Relaxed structures from a DFT study of an O vacancy near the interface of Hf0.5Zr0.5O2/SiO2 on Si(001)

They can include metastable forms and reference structures, such as a clean host or a free molecule. Learned potentials proposed many of the starting structures, and made any amorphous part.

A periodic cell (H8Hf34O259Si244Zr32, charge +2), relaxed in HSE06:
577
Lattice="10.8885 10.8885 0 -10.8885 10.8885 0 1.0861 -0.355 38.0228" pbc="T T T"
O -8.033 13.616 0.142
O -2.516 8.126 0.199
Si -1.392 9.295 0.231
Si 1.737 12.692 0.167
O -2.543 19.001 0.228
Si -6.847 14.733 0.274
Si -1.414 20.166 0.29
Si 1.606 1.723 0.424
Si 2.05 7.081 0.37
Si -6.74 9.402 0.44
Si 4.184 9.393 0.412
Si 2.038 17.955 0.385
Si -3.642 6.998 0.493
Si -3.35 12.753 0.522
Si -3.668 17.872 0.532
Si 7.627 12.661 0.621
Si -1.646 14.536 0.573
Si 4.262 14.845 0.649
Si -1.659 3.591 0.654
Si 0.283 8.185 1.521
Si 2.91 11.016 1.528
Si -8.025 10.954 1.625
Si -2.37 10.952 1.65
Si -5.183 13.696 1.65
Si 0.28 19.053 1.558
Si 3.057 5.473 1.705
Si 0.253 13.725 1.705
Si -2.541 5.409 1.807
Si -5.2 8.219 1.752
Si 5.671 8.207 1.783
Si 8.54 10.89 1.795
Si 5.785 13.56 1.827
Si -2.539 16.292 1.821
Si 2.997 16.395 1.833
Si 0.147 2.768 1.883
Si 1.576 9.6 2.934
Si -1.054 6.824 2.988
Si -9.318 9.548 3.009
Si -3.796 9.613 3.03
Si 4.289 12.234 3.048
Si -6.575 12.283 2.972
Si -1.068 17.702 3.009
Si 1.604 4.176 3.074
Si 4.367 6.806 3.129
Si 7.064 9.571 3.092
Si -0.997 12.231 3.068
Si 1.577 15.043 3.123
Si -1.044 1.302 3.236
Si -3.874 4.124 3.217
Si -6.481 6.838 3.162
Si -3.933 15.014 3.157
Si 0.251 5.51 4.436
Si -7.936 8.215 4.403
Si -2.438 8.194 4.357
Si 2.942 8.23 4.353
Si -5.211 10.936 4.374
Si 0.298 10.88 4.444
Si 5.661 10.893 4.437
Si -7.914 13.644 4.378
Si -2.461 13.614 4.375
Si 2.963 13.636 4.417
Si -2.443 19.06 4.4
Si -2.471 2.715 4.484
Si -10.575 10.841 4.524
Si -5.211 16.371 4.54
Si 0.228 16.396 4.466
Si -5.199 5.477 4.56
Si -3.837 12.273 5.742
Si -1.099 4.116 5.795
Si 4.292 4.096 5.804
Si -3.782 6.863 5.804
Si 1.603 6.88 5.761
Si -1.103 9.532 5.765
Si 4.305 9.533 5.786
Si -6.554 9.569 5.764
Si -9.23 12.278 5.798
Si 1.628 12.266 5.797
Si 7.015 12.267 5.8
Si -1.133 14.987 5.778
Si 4.292 14.986 5.824
Si -3.8 17.73 5.817
Si 1.609 17.747 5.787
Si -1.111 20.399 5.813
Si 0.262 2.742 7.143
Si 2.944 5.497 7.122
Si -5.188 8.208 7.138
Si 0.242 8.187 7.149
Si -2.482 10.905 7.097
Si 8.398 10.897 7.126
Si -5.195 13.63 7.119
Si 0.24 13.629 7.137
Si 2.943 16.376 7.147
Si -2.457 5.47 7.169
Si 5.691 8.191 7.154
Si -7.89 10.922 7.168
Si 2.976 10.913 7.169
Si 5.672 13.63 7.158
Si -2.469 16.342 7.174
Si 0.245 19.056 7.176
Si -1.137 1.379 8.48
Si -3.853 4.103 8.503
Si 1.603 4.139 8.488
Si -6.557 6.828 8.495
Si -1.107 6.834 8.531
Si 4.322 6.815 8.501
Si -9.278 9.544 8.502
Si 1.597 9.54 8.506
Si -3.82 9.567 8.492
Si 7.057 9.557 8.507
Si -6.521 12.284 8.516
Si -1.144 12.262 8.478
Si 4.34 12.277 8.53
Si -3.86 14.979 8.504
Si 1.59 15.015 8.493
Si -1.112 17.703 8.54
Si 0.201 -0.008 9.83
Si 2.996 2.801 9.829
Si 0.194 10.879 9.833
Si 2.979 13.684 9.841
Si -2.509 2.723 9.858
Si -5.211 5.461 9.867
Si 0.243 5.461 9.88
Si 5.675 5.451 9.868
Si -7.904 8.194 9.864
Si -2.49 8.195 9.875
Si 2.978 8.191 9.864
Si 8.396 8.185 9.88
Si -5.156 10.924 9.868
Si 5.722 10.921 9.873
Si -2.514 13.605 9.859
Si 0.239 16.34 9.89
Si 1.597 1.397 11.064
Si 1.586 12.28 11.074
Si -1.172 4.105 11.193
Si -3.871 6.835 11.218
Si 1.611 6.831 11.222
Si 7.015 6.826 11.22
Si -6.499 9.547 11.199
Si 4.383 9.543 11.2
Si -1.178 14.985 11.196
Si 1.613 17.72 11.22
Si 4.344 4.114 11.278
Si 9.734 9.549 11.265
Si -1.158 9.551 11.269
Si -3.834 12.256 11.293
Si 7.053 12.259 11.286
Si 4.341 15.006 11.272
Si 0.202 2.668 12.424
Si -7.891 10.988 12.397
Si 2.995 10.986 12.398
Si 0.192 13.551 12.431
Si -2.522 5.481 12.572
Si 2.989 5.524 12.609
Si -5.18 8.189 12.639
Si 0.241 8.181 12.58
Si 5.707 8.186 12.636
Si -2.525 16.363 12.575
Si 2.987 16.413 12.609
Si 0.243 19.069 12.579
Si -2.536 10.857 12.704
Si 8.354 10.859 12.696
Si -5.187 13.626 12.663
Si 5.699 13.628 12.658
Si 1.55 4.054 13.707
Si -9.194 9.616 13.732
Si 1.693 9.614 13.731
Si 1.545 14.941 13.704
Si -1.138 6.831 13.94
Si -6.589 12.214 13.933
Si -1.084 12.223 13.926
Si 4.299 12.214 13.931
Si 9.809 12.225 13.918
Si -1.139 17.716 13.936
Si -3.853 4.138 14.015
Si -3.851 15.021 14.023
Si -6.614 6.928 14.053
Si 4.277 6.926 14.051
Si -3.864 9.489 14.159
Si 7.024 9.49 14.152
Si 0.581 0.191 15.149
Si 2.634 2.527 15.066
Si 0.062 5.188 15.069
Si 0.58 11.077 15.147
Si 2.63 13.413 15.061
Si 0.061 16.075 15.07
Si -2.146 2.981 15.179
Si -7.59 8.786 15.213
Si 3.296 8.781 15.21
Si -5.773 10.412 15.234
Si 5.114 10.41 15.23
Si -2.146 13.864 15.193
Si -5.015 5.768 15.32
Si 5.876 5.769 15.319
Si -2.635 7.854 15.48
Si 8.254 7.856 15.472
O 1.581 1.398 15.599
O 1.582 12.282 15.6
O -1.031 4.091 15.669
O -1.03 14.978 15.675
O -3.812 6.771 15.773
O 7.077 6.774 15.773
H 0.843 5.806 16.163
H 0.845 16.697 16.158
O 3.041 3.341 16.412
O 3.037 14.24 16.4
O 0.32 10.238 16.535
O -2.713 13.098 16.521
O 8.169 13.105 16.505
O 0.33 21.139 16.545
H -5.496 10.836 16.636
H 5.394 10.834 16.632
O 5.155 5.383 16.728
O 2.5 8.647 16.67
O 5.156 16.274 16.732
O 2.508 19.55 16.678
O -1.983 8.106 16.977
O -1.975 19.004 16.965
Si 1.29 9.357 17.507
Si 1.299 20.257 17.518
Si 2.57 14.294 17.944
O -4.433 14.395 17.948
Si 2.576 3.4 17.956
O -0.855 5.932 18.013
Si -3.026 13.6 18.024
Si 7.863 13.601 18.01
O 6.459 14.401 17.951
O -0.857 16.83 18.007
O 1.06 4.004 18.095
Si 5.313 4.631 18.137
O 1.056 14.901 18.085
Si 5.311 15.519 18.14
Si -1.095 7.521 18.212
O 0.345 8.255 18.218
Si -1.091 18.42 18.203
O 0.35 19.15 18.216
O -1.677 3.494 18.499
O 2.626 12.808 18.547
O -1.68 14.392 18.505
O 3.816 4.218 18.635
Si -0.399 4.508 18.649
O -8.247 12.808 18.575
O 3.814 15.101 18.631
Si -0.401 15.406 18.645
O -8.917 10.272 18.682
O 1.962 10.268 18.661
O -3.375 12.373 18.991
O 7.515 12.363 18.963
O -4.966 5.549 19.33
O 5.934 5.554 19.317
Si -8.842 11.656 19.513
Si 2.029 11.656 19.483
O -1.845 18.664 19.65
O -1.843 7.757 19.664
O 0.54 1.252 19.904
O 0.523 12.137 19.879
O -4.241 10.086 20.018
O 6.652 10.082 19.992
O -0.2 4.734 20.233
O -0.192 15.633 20.227
Si -3.368 11.441 20.296
Si 7.532 11.431 20.264
O 9.115 11.114 20.513
O -1.785 11.13 20.552
O 2.906 11.488 20.825
Si -4.545 16.078 20.838
Si -4.556 5.182 20.851
O -7.972 11.489 20.861
Si -0.503 1.013 21.086
Si -0.495 11.912 21.087
O -3.098 15.442 21.145
O -3.104 4.56 21.161
Si -1.696 18.888 21.25
Si -1.707 7.988 21.264
Hf -4.923 8.789 21.318
Hf 5.98 8.793 21.302
O 6.324 6.664 21.533
O 5.241 15.033 21.488
O -5.648 15.054 21.477
O -4.587 6.652 21.555
O 7.053 12.123 21.638
O 3.219 5.769 21.723
O -0.574 8.974 21.69
O -3.864 12.125 21.666
O -0.541 19.844 21.678
Zr -1.191 4.463 21.842
Zr -1.188 15.36 21.834
O 3.235 16.644 21.765
O -0.877 2.395 21.926
O -0.851 13.295 21.932
O -6.76 8.233 21.996
O 4.136 8.241 21.957
O 7.83 8.559 22.042
O -1.571 6.586 22.126
O -3.074 8.537 22.052
O -1.576 17.477 22.099
O 2.808 3.158 22.198
Si 3.849 4.372 22.235
O 1.537 7.717 22.195
O 2.783 14.043 22.179
Si 3.849 15.232 22.249
O 1.537 18.577 22.245
O 0.187 0.294 22.37
Si 2.997 7.196 22.426
O 0.233 11.199 22.357
Si 3 18.067 22.467
O -5.45 10.225 22.627
O 5.422 10.247 22.59
Hf 3.062 11.939 22.723
Hf -7.809 11.946 22.764
O 0.356 4.778 23.21
Zr 0.683 9.242 23.175
O 0.366 15.685 23.202
Zr 0.687 20.127 23.192
O -8.3 9.987 23.328
O 2.59 9.989 23.325
Zr -3.348 6.615 23.369
Zr -3.332 17.512 23.356
Hf 6.543 11.76 23.514
O 4.81 12.787 23.535
Hf -4.334 11.737 23.555
O -6.061 12.771 23.603
O 1.572 1.838 23.791
O 1.599 12.717 23.822
O 3.81 4.585 23.897
O -4.459 4.995 23.907
O 3.819 15.412 23.922
O -4.45 15.893 23.869
Hf -0.471 1.564 23.973
O -2.073 4.868 24.003
Hf -0.459 12.454 23.981
O -2.494 12.858 24.043
O -2.057 15.761 23.98
O 3.314 7.204 24.098
O -5.039 7.583 24.14
O 5.855 7.594 24.111
O 8.378 12.87 24.064
O 3.322 18.059 24.138
Zr -6.462 9.195 24.189
Zr 4.434 9.2 24.157
Hf 1.794 14.726 24.249
Hf 1.818 3.834 24.251
O 0.554 7.835 24.728
Zr -0.497 6.032 24.777
O -2.211 7.442 24.843
O -0.293 10.642 24.779
O 10.621 10.655 24.796
Zr -0.485 16.925 24.778
O -2.185 18.312 24.831
O 0.57 18.734 24.765
O 6.281 10.149 24.873
O -4.677 10.155 24.947
Hf 5.011 5.912 25.036
Zr -3.403 14.5 25.061
Zr 7.482 14.503 25.11
Hf 4.989 16.795 25.058
O -7.2 11.184 25.191
O 3.758 11.182 25.164
O 0.073 3.048 25.334
O 0.086 13.945 25.334
O 1.34 5.483 25.519
O 6.491 12.582 25.531
O 1.357 16.37 25.518
O -4.352 12.573 25.553
Zr 4.46 13.125 25.659
Zr -6.393 13.069 25.761
O 2.674 3.011 25.975
O 2.655 13.94 26.012
O -5.328 14.901 25.985
O 5.549 14.905 26.001
Hf 2.134 7.317 26.061
O -7.21 8.748 26.113
O 3.686 8.762 26.084
Hf 2.129 18.185 26.12
O -4.237 6.272 26.411
O 6.679 6.263 26.378
O 8.676 9.687 26.543
O 3.73 6.023 26.564
O -2.289 9.746 26.579
O 3.74 16.893 26.629
O -1.166 5.973 26.655
Zr 6.93 10.575 26.708
O -1.109 16.875 26.667
Hf 8.308 7.524 26.84
Hf -2.618 7.584 26.835
Hf -0.378 10.441 26.829
Hf 10.566 10.433 26.843
Zr -4.082 10.634 26.809
O 1.449 0.763 26.936
O 1.251 9.123 26.933
O 1.43 11.661 26.894
Zr -7.869 10.452 27.011
Zr 2.989 10.469 26.959
O -2.925 14.64 26.963
O 1.264 19.987 26.989
O -3.008 3.713 27.063
Hf 0.891 2.701 27.24
O -0.955 12.348 27.152
O 9.898 12.332 27.157
Hf 0.934 13.597 27.263
O -6.201 11.796 27.422
O 4.531 11.955 27.421
O -4.388 8.802 27.633
O 6.528 8.81 27.581
Zr -4.426 15.807 27.936
Zr 6.418 15.856 27.959
O 1.899 6.9 28.113
O -0.955 7.896 28.089
O -3.643 12.029 28.229
O 7.242 11.96 28.17
O 1.86 17.723 28.165
O -0.947 18.772 28.152
O -0.571 3.894 28.277
O -0.503 14.786 28.286
O 2.178 3.787 28.404
Hf -2.052 13.398 28.435
Hf 8.809 13.354 28.456
O -6.025 14.568 28.516
O 2.228 14.606 28.53
O 4.861 14.596 28.534
Zr 3.328 5.469 28.563
Zr 3.321 16.318 28.624
O -2.883 17.028 28.601
O -2.898 6.104 28.652
Hf -0.957 5.852 28.794
Hf -0.948 16.729 28.849
O 5.172 6.426 28.899
O -0.315 10.312 28.924
O 10.583 10.325 28.932
O -5.729 6.422 28.964
Zr 0.796 8.513 29.044
O -8.159 9.694 29.025
O 2.71 9.788 28.973
Zr 5.505 12.696 29.059
Zr 0.776 19.388 29.099
Zr -5.323 12.778 29.248
O 0.899 1.847 29.421
Hf 5.723 8.355 29.402
Hf -5.132 8.35 29.479
O 1.035 12.673 29.503
O -3.642 14.335 29.466
O 5.311 10.474 29.58
O -5.5 10.472 29.704
O 7.103 14.133 29.654
O -7.186 12.389 29.969
O 0.169 6.916 30.173
O 0.155 17.793 30.242
Hf 2.324 2.955 30.28
O 3.962 12.483 30.348
O -1.616 12.771 30.31
O 9.277 12.812 30.339
O -3.494 8.226 30.422
O 7.313 8.228 30.426
O 2.9 5.073 30.455
Hf 2.388 13.804 30.453
Hf -7.273 10.38 30.626
Hf 3.574 10.383 30.625
Zr -0.05 11.36 30.645
O 2.98 15.871 30.564
Zr 10.838 11.378 30.659
O -1.409 15.559 30.801
O -1.376 4.683 30.858
O -6.45 8.504 31.028
O 4.414 8.536 30.967
O 0.887 9.353 30.961
O 0.745 20.251 31.009
O -5.11 13.413 31.312
Zr -3.037 14.123 31.461
Zr 7.979 14.175 31.488
O 1.89 0.857 31.687
O 1.026 3.677 31.719
O 1.921 11.732 31.766
O 0.965 14.585 31.751
Si -3.161 8.37 31.993
Si 7.611 8.414 31.997
Si -0.414 15.386 32.049
Si -0.311 4.502 32.051
O 3.449 3.347 32.173
O -3.983 4.783 32.247
O -1.701 7.814 32.24
Hf 0.279 7.835 32.196
O -3.849 15.808 32.211
O 2.407 7.2 32.302
O 9.07 7.884 32.295
O 9.69 11.079 32.317
O 2.324 18.153 32.332
Hf 0.166 18.762 32.258
O -3.432 9.893 32.431
O 7.301 9.944 32.396
O -1.045 10.985 32.369
O 7.469 12.572 32.492
O 3.438 14.339 32.545
Zr 2.518 5.171 32.563
O -3.153 12.531 32.591
Si -6.106 13.455 32.598
Zr 2.366 16.143 32.564
O 0.341 5.8 32.719
O 0.217 16.7 32.734
O -4.341 7.532 32.791
O 6.418 7.578 32.811
O -7.758 9.835 32.763
O 3.22 9.844 32.773
Si 8.207 11.183 32.928
O -6.68 11.964 32.93
Hf 4.062 7.942 33.018
Si -2.524 11.115 32.996
O 4.686 5.922 33.051
Hf -6.887 7.966 33.056
Si -8.206 11.356 33.072
O -1.296 14.475 33.113
O -1.136 3.579 33.153
Si -4.548 5.934 33.214
Si 6.328 5.934 33.204
Si 2.48 11.209 33.229
O 4.705 16.897 33.154
O 3.793 12.062 33.694
O -5.494 14.12 33.95
O 0.323 8.683 33.981
Si 3.578 13.641 33.971
O 0.227 19.603 34.048
O 1.883 0.774 34.405
O 1.383 11.305 34.404
O 2.413 5.254 34.512
O 2.378 16.28 34.5
O -3.68 5.83 34.593
O 7.098 5.914 34.634
O -2.717 11.037 34.623
O 8.132 11.057 34.559
Si -0.888 3.47 34.818
O 2.212 13.733 34.826
Si -1.388 14.266 34.774
O 3.408 7.665 34.875
O 4.734 14.22 34.931
O 3.361 18.655 34.935
O 0.606 2.89 35.169
O -2.793 13.613 35.155
O -1.617 7.491 35.299
O -0.225 13.252 35.307
O 8.812 13.424 35.33
O 3.393 2.586 35.412
O -1.237 4.939 35.357
Si -0.122 8.157 35.429
Si 1.254 12.587 35.406
O -1.417 15.758 35.363
O -1.659 18.343 35.375
Si 1.911 1.937 35.545
Si 2.449 6.508 35.529
Si -5.872 13.633 35.476
Si -0.184 19.057 35.5
Si -2.386 6.092 35.552
Si -3.332 12.149 35.621
Si -2.489 16.975 35.6
Si 2.425 17.478 35.569
Si 7.944 12.13 35.732
O -4.968 12.272 35.663
O 0.947 7.023 35.847
O 0.917 17.953 35.922
O 6.367 12.514 35.951
Si 5.357 13.698 36.297
O -0.078 9.263 36.65
O -5.453 14.646 36.682
O -0.142 20.167 36.714
O 1.874 12.129 36.851
O 1.857 1.248 37.009
O 2.917 5.953 36.979
O 2.91 16.841 36.987
O -2.978 6.057 37.054
O -2.752 11.834 37.08
O -3.07 16.924 37.109
H -5.015 9.604 37.242
H 5.94 9.569 37.215
O 8.443 11.621 37.162
O 5.977 14.888 37.191
H -0.131 3.621 37.321
H -0.133 14.696 37.277
O 4.247 13.302 37.603
O -6.721 7.891 38.01
O 4.16 7.93 37.978
